Relaxed structures from a DFT study of Al on Zr's site paired with one Zr vacancy in Zr3Al (Pm-3m)

They can include metastable forms and reference structures, such as a clean host or a free molecule. Learned potentials proposed many of the starting structures, and made any amorphous part.

A periodic cell (Al28Zr79), relaxed in r2SCAN:
107
Lattice="13.1323 0 0 0 13.1323 0 0 0 13.1323" pbc="T T T"
Al 4.357 0.015 0.005
Al 8.776 0.015 0.004
Al 0 4.38 0.007
Al 4.357 4.361 0.004
Al 8.776 4.362 0.004
Zr 2.181 6.548 0.004
Zr 10.952 6.548 0.004
Zr 6.566 6.551 0.007
Al 4.38 8.755 0.003
Al 8.753 8.755 0.003
Zr 2.181 10.961 0.004
Zr 6.567 10.958 0.007
Zr 10.952 10.961 0.004
Al 0 13.129 0.007
Zr 2.13 2.188 0.053
Zr 11.003 2.188 0.053
Zr 2.138 0.057 2.2
Zr 10.995 0.057 2.2
Al 0 2.188 2.2
Zr 4.393 2.188 2.201
Zr 8.74 2.188 2.201
Zr 2.137 4.32 2.2
Zr 10.996 4.32 2.2
Zr 6.567 4.381 2.194
Zr 4.353 6.543 2.192
Zr 8.78 6.543 2.192
Zr 0 6.641 2.163
Zr 2.201 8.754 2.188
Zr 6.567 8.755 2.193
Zr 10.932 8.754 2.188
Zr 0 10.868 2.163
Zr 4.354 10.967 2.192
Zr 8.78 10.966 2.192
Zr 6.567 13.128 2.194
Al 0 4.425 4.336
Al 0 13.085 4.335
Al 4.334 0.016 4.384
Al 8.799 0.016 4.384
Zr 2.119 2.188 4.365
Zr 6.566 2.188 4.394
Zr 11.015 2.188 4.365
Al 4.334 4.361 4.384
Al 8.799 4.361 4.384
Zr 2.17 6.552 4.375
Zr 6.567 6.557 4.379
Zr 10.963 6.553 4.375
Al 0 8.755 4.375
Al 4.373 8.755 4.376
Al 8.76 8.755 4.376
Zr 2.17 10.957 4.375
Zr 6.567 10.952 4.379
Zr 10.963 10.956 4.375
Zr 2.089 0.045 6.546
Zr 11.044 0.045 6.546
Zr 2.09 4.331 6.546
Zr 11.044 4.331 6.546
Zr 6.567 0.008 6.567
Zr 4.339 2.188 6.56
Zr 8.794 2.188 6.56
Zr 6.567 4.368 6.567
Zr 4.351 6.544 6.561
Zr 8.782 6.544 6.561
Zr 0 6.618 6.576
Zr 2.198 8.755 6.561
Zr 6.567 8.755 6.558
Zr 10.934 8.755 6.561
Zr 0 10.891 6.576
Zr 4.351 10.965 6.561
Zr 8.782 10.965 6.561
Al 4.333 0.021 8.739
Al 8.8 0.021 8.739
Zr 2.092 2.188 8.698
Zr 11.041 2.188 8.698
Al 4.333 4.356 8.739
Al 8.8 4.356 8.739
Zr 6.567 6.547 8.744
Zr 6.567 10.962 8.744
Zr 6.566 2.188 8.761
Al 0 4.427 8.784
Zr 2.184 6.557 8.751
Zr 10.948 6.557 8.751
Al 0 8.755 8.766
Al 4.384 8.755 8.75
Al 8.749 8.755 8.75
Zr 2.184 10.952 8.751
Zr 10.948 10.952 8.751
Al 0 13.082 8.784
Zr 2.159 0.006 10.943
Zr 6.566 0.024 10.936
Zr 10.974 0.006 10.943
Zr 0 2.188 10.914
Zr 4.308 2.188 10.936
Zr 8.825 2.188 10.936
Zr 2.159 4.371 10.943
Zr 6.567 4.353 10.936
Zr 10.973 4.371 10.943
Zr 4.384 6.549 10.94
Zr 8.749 6.549 10.94
Zr 2.211 8.755 10.944
Zr 6.566 8.755 10.943
Zr 10.922 8.755 10.944
Zr 4.384 10.96 10.94
Zr 8.749 10.96 10.94
Zr 0 6.609 10.951
Zr 0 10.9 10.951
Zr 6.567 2.188 13.112
Al 0 8.755 13.117

A periodic cell (Al28Zr79), relaxed in r2SCAN:
107
Lattice="13.1323 0 0 0 13.1323 0 0 0 13.1323" pbc="T T T"
Al -0.001 0.004 0.009
Al 4.359 0.009 0.001
Al 8.772 0.009 0
Zr 2.133 2.198 0.038
Zr 10.998 2.197 0.038
Al -0.001 4.33 0.045
Zr 6.565 6.564 0.003
Al -0.001 8.789 0.024
Zr 2.16 10.951 0.001
Zr 10.971 10.951 0.002
Zr 2.153 0.051 2.187
Zr 10.977 0.051 2.187
Al 0 2.19 2.182
Zr 4.413 2.199 2.178
Zr 8.718 2.199 2.178
Zr 2.131 4.338 2.178
Zr 11.001 4.338 2.178
Zr 6.566 4.402 2.178
Zr -0.001 6.621 2.229
Zr 4.325 6.559 2.174
Zr 8.807 6.559 2.175
Zr 6.566 8.746 2.176
Zr 2.174 8.753 2.183
Zr 10.956 8.754 2.183
Zr -0.001 10.916 2.216
Zr 4.352 10.948 2.178
Zr 8.778 10.948 2.179
Zr 6.565 13.121 2.177
Zr 2.153 2.189 4.325
Zr 10.979 2.189 4.325
Al -0.001 0.008 4.369
Al 4.368 0.009 4.368
Al 8.762 0.009 4.367
Zr 6.565 2.199 4.388
Al -0.001 4.366 4.372
Al 4.358 4.376 4.367
Al 8.773 4.376 4.367
Zr 2.171 6.556 4.375
Zr 6.565 6.562 4.367
Zr 10.96 6.556 4.375
Al -0.001 8.77 4.393
Al 4.369 8.75 4.371
Al 8.761 8.75 4.371
Zr 6.565 10.938 4.366
Zr 2.183 10.957 4.373
Zr 10.948 10.957 4.373
Zr 0 6.584 6.545
Zr 2.183 0.003 6.552
Zr 6.566 0.011 6.57
Zr 10.948 0.003 6.552
Zr -0.001 2.16 6.593
Zr 4.351 2.198 6.561
Zr 8.779 2.199 6.56
Zr 2.16 4.375 6.558
Zr 6.565 4.38 6.571
Zr 10.971 4.375 6.559
Zr 4.349 6.559 6.574
Zr 8.781 6.559 6.574
Zr 6.565 8.742 6.565
Zr 2.188 8.754 6.572
Zr 10.943 8.753 6.572
Zr 4.386 10.941 6.567
Zr 8.745 10.942 6.567
Zr -0.001 10.954 6.554
Al -0.001 4.353 8.72
Al -0.001 8.784 8.724
Al -0.001 13.116 8.739
Al 4.369 0.005 8.758
Al 8.761 0.005 8.759
Zr 2.174 2.194 8.755
Zr 6.565 2.2 8.762
Zr 10.956 2.194 8.755
Al 4.333 4.388 8.768
Al 8.797 4.388 8.768
Zr 2.118 6.566 8.79
Zr 6.565 6.558 8.758
Zr 11.011 6.566 8.79
Al 4.349 8.739 8.77
Al 8.78 8.739 8.769
Zr 2.188 10.938 8.756
Zr 6.565 10.944 8.766
Zr 10.943 10.937 8.756
Zr 6.565 0.009 10.947
Zr -0.001 2.148 10.888
Zr 4.325 2.202 10.949
Zr 8.806 2.202 10.949
Zr 6.565 4.374 10.944
Zr 4.352 6.559 10.949
Zr 8.779 6.559 10.949
Zr 2.119 8.718 10.943
Zr 11.011 8.72 10.943
Zr 4.349 10.934 10.949
Zr 8.781 10.935 10.949
Zr -0.001 10.965 10.926
Zr 2.171 0.002 10.952
Zr 10.96 0.002 10.952
Zr 2.087 4.408 10.959
Zr 11.043 4.407 10.959
Zr 6.566 8.751 10.951
Zr 6.565 2.199 13.107
Al 4.328 4.385 13.124
Al 8.803 4.385 13.124
Zr 2.089 6.55 13.102
Zr 11.043 6.551 13.101
Al 4.333 8.741 13.121
Al 8.797 8.741 13.121
Zr 6.565 10.939 13.128

A periodic cell (Al28Zr79), relaxed in r2SCAN:
107
Lattice="13.1323 0 0 0 13.1323 0 0 0 13.1323" pbc="T T T"
Al 0.038 0.025 0.024
Al 8.736 0.024 0.023
Zr 6.481 2.188 0.031
Al 0.038 4.352 0.024
Al 8.736 4.353 0.023
Zr 2.18 6.547 0.01
Zr 10.962 6.542 0.014
Zr 6.556 6.554 0.009
Al 8.759 8.755 0.01
Zr 2.181 10.962 0.009
Zr 6.556 10.955 0.009
Zr 10.962 10.967 0.015
Zr 2.22 2.188 0.059
Zr 10.995 2.188 0.052
Zr 6.481 0.032 2.188
Zr 2.22 0.059 2.188
Zr 10.996 0.053 2.188
Al 0.051 2.188 2.188
Zr 8.707 2.188 2.188
Zr 2.219 4.317 2.188
Zr 6.481 4.345 2.188
Zr 10.996 4.324 2.188
Zr 8.751 6.537 2.188
Zr 0.021 6.607 2.188
Zr 4.357 6.591 2.188
Zr 2.188 8.755 2.188
Zr 6.567 8.754 2.188
Zr 10.945 8.755 2.188
Zr 0.021 10.902 2.188
Zr 4.358 10.919 2.188
Zr 8.75 10.972 2.188
Zr 2.22 2.188 4.317
Zr 6.481 2.188 4.345
Zr 10.996 2.188 4.323
Al 0.038 0.025 4.351
Al 8.736 0.024 4.352
Al 0.038 4.351 4.351
Al 4.358 4.401 4.401
Al 8.736 4.353 4.352
Zr 2.18 6.547 4.366
Zr 10.962 6.542 4.361
Zr 6.556 6.554 4.366
Al 0 8.755 4.384
Al 4.372 8.755 4.385
Al 8.759 8.755 4.365
Zr 2.18 10.962 4.366
Zr 6.556 10.955 4.366
Zr 10.962 10.967 4.361
Al 4.358 13.108 4.401
Zr 2.18 0.01 6.547
Zr 10.962 0.015 6.542
Zr 8.751 2.189 6.537
Zr 2.18 4.366 6.547
Zr 10.962 4.362 6.542
Zr 8.757 6.549 6.548
Zr 8.757 10.96 6.548
Zr 6.556 0.01 6.553
Zr 0.021 2.188 6.607
Zr 4.358 2.188 6.59
Zr 6.556 4.367 6.553
Zr 4.376 6.586 6.586
Zr 13.13 6.572 6.572
Zr 2.184 8.755 6.56
Zr 6.579 8.754 6.554
Zr 10.933 8.755 6.554
Zr 4.376 10.923 6.586
Zr 13.13 10.937 6.572
Al 8.759 0.011 8.754
Zr 2.188 2.188 8.754
Zr 6.567 2.188 8.754
Zr 10.944 2.188 8.754
Al 0 4.385 8.754
Al 4.372 4.385 8.754
Al 8.759 4.366 8.754
Zr 2.184 6.561 8.754
Zr 6.579 6.555 8.754
Zr 10.933 6.555 8.754
Al 4.386 8.755 8.754
Al 8.755 8.755 8.754
Al 13.123 8.755 8.754
Zr 2.184 10.948 8.754
Zr 6.579 10.954 8.754
Zr 10.933 10.955 8.754
Al 0 13.124 8.754
Al 4.372 13.124 8.754
Zr 0.021 2.188 10.902
Zr 4.358 2.189 10.918
Zr 4.376 6.586 10.922
Zr 13.13 6.572 10.937
Zr 2.184 8.755 10.948
Zr 4.376 10.923 10.922
Zr 13.13 10.937 10.937
Zr 2.181 0.01 10.961
Zr 6.556 0.01 10.955
Zr 10.961 0.015 10.966
Zr 8.75 2.188 10.971
Zr 2.18 4.367 10.961
Zr 6.556 4.367 10.955
Zr 10.962 4.362 10.967
Zr 8.757 6.549 10.96
Zr 6.579 8.755 10.954
Zr 10.933 8.755 10.954
Zr 8.757 10.96 10.96
Al 4.358 4.401 13.107
Al 0 8.755 13.124
Al 4.372 8.755 13.123
Al 4.358 13.108 13.107

A periodic cell (Al28Zr79), relaxed in r2SCAN:
107
Lattice="13.1323 0 0 0 13.1323 0 0 0 13.1323" pbc="T T T"
Al 4.374 0.009 0.009
Al 8.772 0.01 0.008
Zr 2.136 2.189 0.043
Zr 10.996 2.206 0.045
Al 4.353 4.367 0.008
Al 8.773 4.38 0.008
Zr 2.173 6.557 0.001
Zr 6.555 6.563 0.01
Zr 10.971 6.556 0.003
Al 8.762 8.745 0.006
Al 4.367 8.755 0.006
Zr 6.565 10.933 0.011
Zr 10.963 10.94 0.002
Zr 2.17 10.955 0.003
Zr 2.135 0.049 2.156
Zr 10.963 0.054 2.16
Zr 4.402 2.177 2.198
Zr 8.721 2.205 2.189
Al 13.129 2.175 2.21
Zr 2.139 4.299 2.204
Zr 11.002 4.333 2.196
Zr 6.554 4.396 2.2
Zr 0.015 6.619 2.198
Zr 4.336 6.551 2.199
Zr 8.785 6.554 2.2
Zr 6.559 8.749 2.201
Zr 2.187 8.784 2.203
Zr 10.957 8.751 2.199
Zr 0.001 10.901 2.189
Zr 8.783 10.941 2.188
Zr 4.35 10.963 2.195
Zr 6.592 13.121 2.161
Al 4.396 0.006 4.335
Al 13.102 0.018 4.327
Zr 10.991 2.179 4.34
Al 8.769 0.01 4.356
Zr 2.129 2.1 4.374
Zr 6.559 2.178 4.39
Al 0.012 4.335 4.388
Al 4.345 4.331 4.385
Al 8.771 4.369 4.375
Zr 10.972 6.549 4.383
Zr 2.168 6.551 4.378
Zr 6.559 6.564 4.381
Al 0.017 8.793 4.403
Al 4.356 8.792 4.386
Al 8.764 8.758 4.377
Zr 2.171 11.045 4.407
Zr 6.557 10.958 4.371
Zr 10.972 10.973 4.373
Zr 6.602 0.01 6.567
Zr 10.921 0.003 6.554
Zr 0.044 2.106 6.614
Zr 4.319 2.105 6.559
Zr 8.778 2.188 6.556
Zr 2.173 4.348 6.552
Zr 6.55 4.338 6.562
Zr 10.975 4.347 6.556
Zr 0.006 6.585 6.582
Zr 4.377 6.559 6.558
Zr 8.754 6.559 6.558
Zr 2.2 8.779 6.564
Zr 6.551 8.785 6.553
Zr 10.951 8.785 6.562
Zr 0.04 11.007 6.581
Zr 4.344 11.033 6.561
Zr 8.754 10.952 6.558
Zr 2.193 2.109 8.716
Zr 10.953 2.18 8.748
Al 4.359 4.335 8.739
Al 0.016 4.356 8.736
Al 8.761 4.371 8.749
Zr 2.201 6.564 8.75
Zr 6.558 6.556 8.74
Zr 10.943 6.564 8.741
Al 0.017 8.791 8.737
Al 4.373 8.791 8.74
Al 8.746 8.756 8.747
Zr 2.203 11.024 8.717
Al 4.416 0.005 8.797
Al 8.762 0.004 8.769
Zr 6.566 2.18 8.76
Zr 6.563 10.962 8.753
Zr 10.94 10.954 8.752
Al 13.096 13.117 8.791
Zr 0.003 2.176 10.88
Zr 2.172 4.347 10.937
Zr 6.558 4.374 10.94
Zr 10.973 4.38 10.942
Zr 0.013 6.585 10.913
Zr 4.37 6.559 10.94
Zr 8.752 6.56 10.94
Zr 6.558 8.75 10.945
Zr 10.942 8.749 10.934
Zr 2.201 8.784 10.928
Zr 0.004 10.937 10.919
Zr 4.38 10.959 10.946
Zr 2.17 0.003 10.99
Zr 6.596 0.009 10.976
Zr 10.935 0.004 10.981
Zr 4.347 2.181 10.951
Zr 8.786 2.204 10.955
Zr 8.753 10.934 10.95
Al 13.119 0.003 13.131
Zr 6.564 2.203 13.121
Al 0.009 4.378 13.13
Al 0.006 8.756 13.116

A periodic cell (Al28Zr79), relaxed in r2SCAN:
107
Lattice="13.1323 0 0 0 13.1323 0 0 0 13.1323" pbc="T T T"
Zr 10.929 2.189 0.05
Al 4.402 4.407 0.001
Al 8.765 4.385 0.009
Al 13.099 4.403 0.003
Zr 2.174 6.585 0.003
Zr 6.591 6.593 0.008
Zr 10.931 6.577 0.008
Al 4.381 8.755 0.003
Al 8.762 8.755 0.006
Zr 2.174 10.925 0.003
Zr 6.591 10.917 0.008
Zr 10.931 10.933 0.008
Al 4.402 13.103 0.001
Al 8.765 13.125 0.009
Al 13.099 13.107 0.003
Zr 2.148 0.127 2.083
Al 0.005 2.189 2.119
Zr 4.376 2.189 2.106
Zr 2.148 4.251 2.083
Zr 11.004 0.049 2.174
Zr 8.73 2.189 2.189
Zr 11.004 4.329 2.174
Zr 6.555 4.386 2.18
Zr 4.342 6.543 2.174
Zr 0.011 6.606 2.18
Zr 8.777 6.556 2.204
Zr 2.184 8.755 2.184
Zr 6.56 8.755 2.201
Zr 10.95 8.755 2.206
Zr 0.01 10.904 2.18
Zr 4.342 10.967 2.174
Zr 8.777 10.955 2.204
Zr 6.555 13.124 2.18
Al 4.333 0.025 4.329
Zr 2.122 2.189 4.308
Zr 10.996 2.189 4.332
Al 4.333 4.353 4.329
Zr 2.167 6.532 4.34
Zr 2.167 10.978 4.34
Al 0.014 0.01 4.355
Al 8.768 0.014 4.369
Zr 6.546 2.189 4.355
Al 0.014 4.367 4.355
Al 8.768 4.364 4.369
Zr 10.97 6.544 4.374
Zr 6.553 6.551 4.37
Al 0.005 8.755 4.386
Al 4.361 8.755 4.366
Al 8.759 8.755 4.379
Zr 6.553 10.959 4.37
Zr 10.97 10.967 4.374
Zr 2.171 0.006 6.568
Zr 6.549 0.022 6.557
Zr 10.967 0.012 6.561
Zr 0.006 2.189 6.625
Zr 4.34 2.189 6.553
Zr 8.773 2.189 6.556
Zr 2.171 4.372 6.568
Zr 6.549 4.356 6.557
Zr 10.967 4.365 6.561
Zr 0.01 6.577 6.581
Zr 4.365 6.551 6.552
Zr 8.752 6.552 6.558
Zr 2.195 8.755 6.558
Zr 6.555 8.755 6.553
Zr 10.944 8.755 6.561
Zr 0.01 10.933 6.581
Zr 4.365 10.959 6.552
Zr 8.752 10.958 6.558
Zr 6.556 6.553 8.746
Al 8.745 8.755 8.743
Zr 6.556 10.957 8.746
Al 0.011 0.003 8.789
Al 4.36 0.018 8.785
Al 8.758 0.009 8.756
Zr 2.187 2.189 8.784
Zr 6.55 2.189 8.775
Zr 10.961 2.189 8.784
Al 0.011 4.375 8.789
Al 4.36 4.36 8.785
Al 8.758 4.369 8.756
Zr 2.196 6.552 8.778
Zr 10.941 6.557 8.753
Al 0.004 8.755 8.757
Al 4.378 8.755 8.752
Zr 2.196 10.958 8.778
Zr 10.941 10.953 8.753
Zr 0.002 6.572 10.936
Zr 8.755 6.558 10.935
Zr 2.196 8.755 10.947
Zr 6.564 8.755 10.938
Zr 10.934 8.755 10.933
Zr 0.001 10.938 10.936
Zr 8.755 10.952 10.935
Zr 2.18 0.032 11.02
Zr 6.558 0.007 10.954
Zr 10.965 0.014 10.972
Zr 0.037 2.189 10.972
Zr 4.331 2.189 11.019
Zr 8.771 2.189 10.957
Zr 2.18 4.346 11.02
Zr 6.558 4.371 10.954
Zr 10.965 4.364 10.972
Zr 4.377 6.556 10.957
Zr 4.377 10.954 10.957
Zr 6.607 2.189 13.122
Al 13.12 8.755 13.12
